Relaxed crystal structures

TbMg (Pm-3m), relaxed in r2SCAN:
{"group": "Pm-3m", "cell": {"a": 3.803}, "sites": [["Tb", "1a", 0, 0, 0], ["Mg", "1b", 0.5, 0.5, 0.5]]}

MgIn (P4/mmm), relaxed in r2SCAN:
{"group": "P4/mmm", "cell": {"a": 3.221, "c": 4.36}, "sites": [["In", "1a", 0, 0, 0], ["Mg", "1d", 0.5, 0.5, 0.5]]}

Mg3Pb (Pm-3m), relaxed in r2SCAN:
{"group": "Pm-3m", "cell": {"a": 4.52}, "sites": [["Pb", "1a", 0, 0, 0], ["Mg", "3c", 0, 0.5, 0.5]]}

MgTl (R-3m), relaxed in r2SCAN:
{"group": "R-3m", "cell": {"a": 3.484, "c": 13.853}, "sites": [["Tl", "3a", 0, 0, 0], ["Mg", "3b", 0, 0, 0.5]]}

LiMg2Tl5 (P4/mmm), relaxed in r2SCAN:
{"group": "P4/mmm", "cell": {"a": 7.593, "c": 3.458}, "sites": [["Li", "1a", 0, 0, 0], ["Tl", "1c", 0.5, 0.5, 0], ["Mg", "2f", 0, 0.5, 0], ["Tl", "4k", 0.2318, 0.2318, 0.5]]}

LiMg2Tl5 (R-3m), relaxed in r2SCAN:
{"group": "R-3m", "cell": {"a": 3.408, "c": 61.106}, "sites": [["Li", "3a", 0, 0, 0], ["Tl", "3b", 0, 0, 0.5], ["Tl", "6c", 0, 0, 0.1185], ["Mg", "6c", 0, 0, 0.2565], ["Tl", "6c", 0, 0, 0.3703]]}

CaMgTl2 (Fm-3m), relaxed in r2SCAN:
{"group": "Fm-3m", "cell": {"a": 7.453}, "sites": [["Ca", "4a", 0, 0, 0], ["Mg", "4b", 0.5, 0.5, 0.5], ["Tl", "8c", 0.25, 0.25, 0.25]]}

NaMgTlPb (F-43m), relaxed in r2SCAN:
{"group": "F-43m", "cell": {"a": 7.408}, "sites": [["Na", "4a", 0, 0, 0], ["Mg", "4b", 0.5, 0.5, 0.5], ["Tl", "4c", 0.25, 0.25, 0.25], ["Pb", "4d", 0.75, 0.75, 0.75]]}

NaMg3Tl3Pb (R-3m), relaxed in r2SCAN:
{"group": "R-3m", "cell": {"a": 10.36, "c": 6.363}, "sites": [["Na", "3a", 0, 0, 0], ["Pb", "3b", 0, 0, 0.5], ["Mg", "9e", 0.5, 0, 0], ["Tl", "9d", 0.5, 0, 0.5]]}

NaMg4Tl4Pb (P4/m), relaxed in r2SCAN:
{"group": "P4/m", "cell": {"a": 8.241, "c": 3.616}, "sites": [["Na", "1a", 0, 0, 0], ["Pb", "1d", 0.5, 0.5, 0.5], ["Mg", "4j", 0.3952, 0.195, 0], ["Tl", "4k", 0.1045, 0.3076, 0.5]]}

NaMgHgBi (F-43m), relaxed in r2SCAN:
{"group": "F-43m", "cell": {"a": 7.352}, "sites": [["Na", "4a", 0, 0, 0], ["Mg", "4b", 0.5, 0.5, 0.5], ["Hg", "4c", 0.25, 0.25, 0.25], ["Bi", "4d", 0.75, 0.75, 0.75]]}

SrMgTl2 (Fm-3m), relaxed in PBEsol:
{"group": "Fm-3m", "cell": {"a": 7.601}, "sites": [["Sr", "4a", 0, 0, 0], ["Mg", "4b", 0.5, 0.5, 0.5], ["Tl", "8c", 0.25, 0.25, 0.25]]}
